Relaxed structures: amorphous Si75Zr19P6 oxide

A learned potential made each cell by melting and quenching, and DFT then relaxed it at 0 K.

A cell of the glass, with its volume free (O65P2Si24Zr6), relaxed in r2SCAN+rVV10:
97
Lattice="11.2461 0 0 0 11.2461 0 0 0 11.2461" pbc="T T T"
O 6.486 5.763 0.105
Zr 1.187 4.742 0.161
O 11.154 6.239 0.316
O 4.252 1.003 0.363
O 1.716 2.867 0.588
O 7.636 0.843 0.758
Zr 3.573 2.759 1.02
O 7.778 9.488 1.031
Si 4.594 10.781 0.955
O 2.953 5.053 1.315
O 3.268 10.097 1.556
Si 6.57 5.813 1.748
Si 7.345 10.867 1.801
O 5.742 10.822 2.085
O 5.118 6.333 2.209
O 2.797 7.542 2.176
O 6.835 4.3 2.289
Si 3.536 6.122 2.434
O 7.708 6.8 2.359
Si 2.883 9.063 2.728
O 3.425 2.317 2.904
O 8.107 11.146 3.139
O 1.42 9.529 3.202
O 8.62 2.756 3.647
Si 7.468 3.85 3.748
O 10.844 0.122 3.752
O 3.308 5.57 3.924
Si 8.311 6.795 3.894
O 9.94 6.861 3.92
O 3.962 9.143 3.925
Si 0.48 10.176 4.327
O 7.882 5.3 4.445
Zr 9.173 0.949 4.472
Zr 2.734 1.89 4.625
O 6.267 3.106 4.582
O 1.389 3.427 4.738
O 7.804 8.079 4.764
O 4.082 0.42 4.866
O 11.018 8.957 5.1
Si 4.472 10.123 5.126
Si 10.856 7.342 5.186
O 1.007 6.545 5.273
O 6.014 9.859 5.405
O 1.441 10.987 5.436
Zr 2.253 4.988 5.471
O 3.832 3.299 5.604
O 8.531 10.682 5.649
Si 7.543 9.413 5.717
O 10.211 2.139 5.863
Si 5.436 3.319 5.942
O 3.547 9.699 6.425
O 5.918 4.781 6.464
O 10.02 7.048 6.558
Si 2.161 10.422 6.803
Si 10.879 2.993 6.997
O 10.872 4.631 7.047
O 5.691 2.287 7.143
O 1.228 2.731 7.329
O 7.595 8.931 7.276
O 3.174 5.19 7.448
O 8.42 5.131 7.54
Si 9.884 5.822 7.588
O 1.269 9.347 7.632
O 2.374 0.492 7.692
Si 6.831 5.257 7.685
O 6.4 6.745 7.991
O 10.08 2.509 8.392
Si 6.681 8.263 8.402
Si 2.002 1.85 8.465
O 2.768 7.344 8.494
O 5.211 8.888 8.529
P 3.075 5.871 8.777
O 4.864 0.189 8.889
O 6.379 4.372 9.009
Si 1.891 8.653 8.961
Zr 5.356 2.054 9.075
O 3.28 2.533 9.103
O 10.212 6.385 9.073
Si 4.542 9.989 9.474
O 0.787 1.544 9.586
O 7.27 1.698 9.587
O 1.973 5.281 9.65
O 2.944 9.678 9.609
O 4.355 5.857 9.664
P 10.713 2.346 9.784
O 7.363 8.269 9.858
O 0.771 8.136 9.95
O 8.541 10.586 10.025
Si 5.577 4.935 10.315
O 10.93 3.703 10.391
Si 10.721 7.243 10.372
Si 8.235 0.854 10.516
O 9.761 1.525 10.636
Si 8.322 9.163 10.793
O 5.008 3.556 10.912
O 9.67 8.309 10.924
O 5.147 9.872 10.973

A cell of the glass, with its volume free (O65P2Si24Zr6), relaxed in r2SCAN+rVV10:
97
Lattice="11.1519 0 0 0 11.1519 0 0 0 11.1519" pbc="T T T"
O 8.794 0.831 0.16
Si 5.435 7.693 0.204
Zr 6.88 1.555 0.437
O 4.968 2.23 0.376
O 4.746 6.213 0.538
Si 9.482 7.263 0.497
O 0.135 10.829 0.724
O 10.96 6.599 0.837
O 7.402 3.61 0.9
O 3.212 0.435 0.987
O 0.705 3.589 1.011
O 3.354 4.206 1.134
Si 1.113 7.4 1.226
Si 9.866 0.389 1.268
O 2.448 6.53 1.326
P 3.673 5.586 1.459
O 6.059 8.312 1.519
O 5.937 11.007 1.549
O 8.721 7.664 1.861
O 10.415 1.656 2.13
Si 4.402 11.043 2.089
Zr 1.636 10.229 2.171
O 9.102 10.491 2.21
Si 0.432 2.739 2.358
P 7.345 3.441 2.415
O 0.95 8.393 2.442
Zr 7.617 9.223 2.421
O 3.569 9.693 2.436
O 7.179 1.959 2.631
O 1.78 1.916 2.797
O 4.155 5.824 2.938
O 6.185 4.259 3.035
O 8.597 4.03 3.101
O 4.147 0.904 3.359
O 11.094 3.646 3.622
Si 3.049 1.99 3.836
O 3.748 3.421 3.837
Si 4.809 4.605 3.834
O 1.149 10.435 4.015
Si 9.642 3.75 4.342
O 7.54 9.49 4.362
O 9.215 2.419 5.149
O 2.452 1.798 5.321
O 5.115 5.017 5.343
O 9.575 4.999 5.334
O 7.566 6.725 5.495
Si 1.637 9.888 5.451
O 3.258 9.994 5.461
O 5.148 8.159 5.789
Si 7.339 10.157 5.815
O 5.799 10.729 5.843
O 1.292 8.409 5.985
Si 8.999 6.264 6.148
O 10.098 7.445 6.069
O 8.38 0.169 6.209
Si 4.632 9.658 6.2
Si 6.527 7.566 6.437
O 0.993 10.999 6.446
Si 8.584 1.755 6.491
Si 1.82 1.227 6.678
O 7.186 2.443 6.915
O 7.359 8.911 6.909
Si 0.236 7.701 7.004
Zr 4.938 4.773 7.297
O 0.876 2.268 7.451
O 0.787 6.287 7.621
O 6.065 6.554 7.631
O 3.013 0.799 7.657
O 8.772 5.975 7.721
O 9.493 2.055 7.78
O 4.889 2.852 7.815
O 3.098 5.088 7.758
O 4.424 9.739 7.833
O 11.117 8.653 8.275
Si 6.413 2.649 8.353
Si 10.879 1.875 8.557
Si 1.958 5.799 8.626
Si 3.544 10.831 8.635
O 6.604 4.26 8.791
O 10.982 0.357 9.08
O 2.678 7.148 9.215
Zr 7.533 5.993 9.261
O 2.352 9.864 9.328
O 6.838 1.698 9.544
O 4.237 0.467 9.829
O 11.049 2.886 9.8
O 1.53 4.887 9.897
Zr 11.121 9.751 9.896
O 6.432 7.422 10.146
Si 2.793 8.463 10.085
O 2.389 2.354 10.451
Si 1.186 3.458 10.614
O 8.794 6.12 10.749
O 4.182 8.63 10.827
O 9.738 8.642 10.787
Si 3.674 1.515 10.961
O 1.489 8.491 11.121

A cell of the glass, with its volume free (O69P2Si25Zr7), relaxed in r2SCAN+rVV10:
103
Lattice="11.6018 0 0 0 11.6018 0 0 0 11.6018" pbc="T T T"
O 0.182 7.858 0.01
Si 11.341 9.415 0.12
O 3.379 8.498 0.282
O 0.108 2.679 0.438
O 7.656 1.002 0.487
Si 3.658 4.389 0.461
O 2.644 0.649 0.647
Si 3.993 1.498 0.653
O 9.479 6.911 0.701
O 11.483 5.324 0.821
O 0.832 10.344 0.826
Si 0.904 4.107 0.873
O 9.93 9.482 0.94
Si 6.508 0.074 1.105
O 8.243 3.412 1.162
O 3.896 2.98 1.254
O 3.898 5.553 1.551
O 5.1 0.784 1.672
Si 9.285 8.182 1.691
Si 1.77 11.316 1.714
O 5.194 8.986 1.821
O 7.691 8.369 1.889
Si 3.513 8.84 1.857
O 6.22 4.792 1.982
O 1.533 3.784 2.28
O 2.927 10.295 2.322
O 6.981 10.835 2.388
Si 7.32 3.721 2.464
Si 6.602 9.262 2.694
O 0.961 0.605 2.752
Si 4.954 5.391 2.794
O 2.91 7.698 2.804
O 6.591 2.433 3.113
O 10.052 8.043 3.115
O 10.7 3.141 3.275
O 8.315 4.492 3.454
O 5.313 6.717 3.589
O 3.092 1.861 3.714
Zr 0.999 2.511 3.698
Zr 4.885 1.584 3.906
O 4.496 4.266 3.932
O 0.89 8.577 4.095
Si 9.629 3.905 4.172
O 6.496 9.034 4.241
Si 2.332 7.895 4.307
Si 10.898 8.565 4.393
O 10.537 10.074 4.855
O 10.272 5.156 4.967
O 3.38 9 4.957
O 1.359 3.936 5.052
O 2.242 6.53 5.149
O 9.024 2.812 5.252
O 8.244 6.884 5.287
Zr 6.355 7.243 5.282
O 1.886 11.14 5.45
O 4.538 11.575 5.435
O 11.414 1.627 5.513
Si 4.765 4.315 5.57
Si 3.324 10.466 5.649
O 10.701 7.606 5.673
O 5.171 2.678 5.756
Si 9.657 6.373 5.85
Si 1.945 5.11 5.959
O 5.896 5.351 5.954
Zr 0.002 11.281 5.971
Si 10.032 2.141 6.296
O 3.429 4.59 6.425
O 9.485 0.574 6.634
O 5.979 8.354 6.922
O 1.009 5.363 7.265
O 3.273 9.958 7.271
Zr 5.333 1.426 7.36
O 9.604 5.917 7.386
O 10.32 3.065 7.545
O 7.228 1.093 7.735
O 7.893 10.119 7.657
Si 8.447 0.046 7.806
Si 6.504 9.347 8.026
O 0.07 11.137 7.96
O 5.473 10.736 8.077
O 3.609 0.615 8.283
Zr 11.005 4.883 8.313
P 3.921 10.74 8.414
O 5.197 2.927 8.573
O 9.335 0.057 9.158
Si 10.91 11.296 9.364
O 6.291 8.708 9.498
O 0.024 3.398 9.718
O 3.709 10.08 9.743
O 10.702 5.988 9.999
Si 5.411 3.036 10.162
O 11.088 9.972 10.227
O 11.506 0.949 10.275
O 7.006 2.977 10.459
P 11.1 2.384 10.662
O 4.715 1.681 10.811
O 9.555 2.394 10.762
O 4.716 4.353 10.813
Zr 5.069 9.134 11.02
Si 8.102 2.447 11.515
O 2.156 4.408 11.457
Si 10.856 6.502 11.505
O 5.997 10.749 11.488

A cell of the glass, with its volume free (O67P2Si25Zr6), relaxed in r2SCAN+rVV10:
100
Lattice="11.1606 0 0 0 11.1606 0 0 0 11.1606" pbc="T T T"
O 9.617 3.399 0.207
Zr 5.179 7.272 0.394
O 7.016 3.125 0.592
O 5.103 1.254 0.794
O 8.847 7.435 0.895
O 2.475 1.028 1.067
Zr 0.024 2.737 1.173
O 10.387 0.874 1.317
Si 5.853 2.514 1.532
O 2.117 3.768 1.486
O 3.921 8.048 1.714
O 10.317 9.627 1.727
O 6.597 6.78 1.824
O 4.807 3.743 1.905
P 8.094 6.797 2.032
O 8.64 5.359 2.153
Si 9.686 10.96 2.375
O 8.068 11.072 2.532
Si 3.321 3.565 2.588
Si 2.693 0.762 2.672
O 6.349 1.816 2.907
O 10.468 3.542 2.87
O 3.362 10.475 2.908
Si 3.618 8.847 3.071
O 3.502 2.047 3.211
O 1.224 1.034 3.33
Si 9.389 4.582 3.411
O 8.416 7.539 3.367
Si 7.131 0.627 3.675
O 2.976 4.54 3.824
O 10.127 0.023 3.91
O 2.307 8.288 3.85
O 4.935 8.558 3.967
O 10.861 8.285 4.075
O 8.117 3.981 4.194
O 10.092 5.757 4.281
Si 9.659 7.302 4.457
O 6.271 10.679 4.5
Si 0.347 0.468 4.59
O 7.922 1.427 4.834
Si 1.075 8.747 4.785
O 1.149 10.328 5.087
Si 5.661 9.335 5.173
Si 7.891 2.937 5.403
Si 2.878 4.51 5.431
O 0.035 1.468 5.795
O 1.83 5.641 5.929
O 9.156 7.599 5.942
O 6.737 8.378 5.917
O 4.383 4.741 6.002
O 2.329 3.128 6.087
O 6.549 3.267 6.206
O 1.077 8.094 6.252
O 4.471 9.616 6.269
O 9.16 3.062 6.379
Si 10.075 1.849 6.917
Si 7.855 7.719 6.904
Si 5.278 3.83 7.01
Si 1.817 6.864 6.958
O 3.361 7.27 7.211
O 9.212 0.535 7.318
O 4.385 2.581 7.543
O 7.599 6.222 7.515
Si 4.028 8.701 7.533
Si 2.782 2.863 7.646
O 10.739 2.474 8.248
O 8.2 8.686 8.178
O 1.988 1.615 8.281
O 5.677 4.723 8.291
O 0.964 6.671 8.338
O 5.381 8.386 8.389
O 2.512 4.215 8.526
O 2.937 9.477 8.46
Si 7.078 5.325 8.815
Zr 8.335 11.092 8.983
O 6.354 10.763 9.078
Si 0.673 1.802 9.223
O 9.837 6.15 9.322
O 7.931 4.052 9.362
P 0.102 6.605 9.626
Si 5.834 9.365 9.617
O 0.14 0.382 9.774
O 3.517 0.293 10.003
O 8.287 1.558 10.024
Si 3.057 9.919 10.014
O 6.986 6.366 10.052
Zr 8.631 7.784 10.052
O 10.957 8.044 10.148
O 9.17 9.825 10.296
O 0.98 2.804 10.469
O 3.719 2.851 10.545
Zr 2.612 4.484 10.514
O 4.448 9.188 10.55
Si 8.213 3.064 10.625
O 0.867 5.758 10.612
O 6.762 8.662 10.729
O 3.99 5.918 10.855
O 1.858 9.555 10.978
Si 3.704 1.386 11.148
Zr 11.071 10.024 11.077
